Relaxed surfaces of Ga3ScO6 (P21/m)

Miller indices refer to the conventional cell with roughly a = 12.5 Å, b = 3.1 Å, c = 5.9 Å, beta = 103.1°. A slab's termination, or an adsorbate's site, needn't be the most stable one. Unless it was free, the lattice is the bulk crystal's, which may come from another functional.

A (100) slab with H added as an adsorbate (Ga12HO24Sc4, net moment 0.3 μB), relaxed in r2SCAN with the first 26 atoms held:
41
Lattice="-6.214 0 0 -3.107 -5.8828 0 0 0 25.2786" pbc="T T F"
O -8.544 -4.851 6.232
O -5.437 -4.851 6.232
O -5.437 -2.357 6.261
O -2.33 -2.357 6.261
Ga -6.991 -3.609 6.509
Ga -3.884 -3.609 6.509
Ga -5.437 -0.657 7.04
Ga -2.33 -0.657 7.04
O -3.884 -0.643 8.069
O -0.777 -0.643 8.069
O -6.991 -3.641 8.407
O -3.884 -3.641 8.407
Ga -5.437 -3.589 9.4
Ga -2.33 -3.589 9.4
Sc -3.884 -0.695 10.166
Sc -0.777 -0.695 10.166
O -5.437 -1.992 10.261
O -2.33 -1.992 10.261
O -8.544 -5.12 10.42
O -5.437 -5.12 10.42
O -3.884 -0.469 12.359
O -0.777 -0.469 12.359
O -6.991 -3.597 12.517
O -3.884 -3.597 12.517
Sc -8.544 -4.895 12.612
Sc -5.437 -4.895 12.612
Ga -6.99 -2.004 13.388
Ga -3.884 -1.991 13.384
O -5.438 -1.954 14.416
O -2.328 -1.953 14.416
O -8.529 -4.979 14.706
O -5.454 -4.978 14.706
Ga -3.885 -4.882 15.652
Ga -6.991 -4.961 15.792
Ga -5.367 -2.089 16.325
Ga -2.4 -2.088 16.324
O -6.991 -3.206 16.545
O -3.883 -3.316 16.609
O -3.884 -0.779 16.607
O -0.783 -0.602 16.735
H -0.78 -0.385 17.683
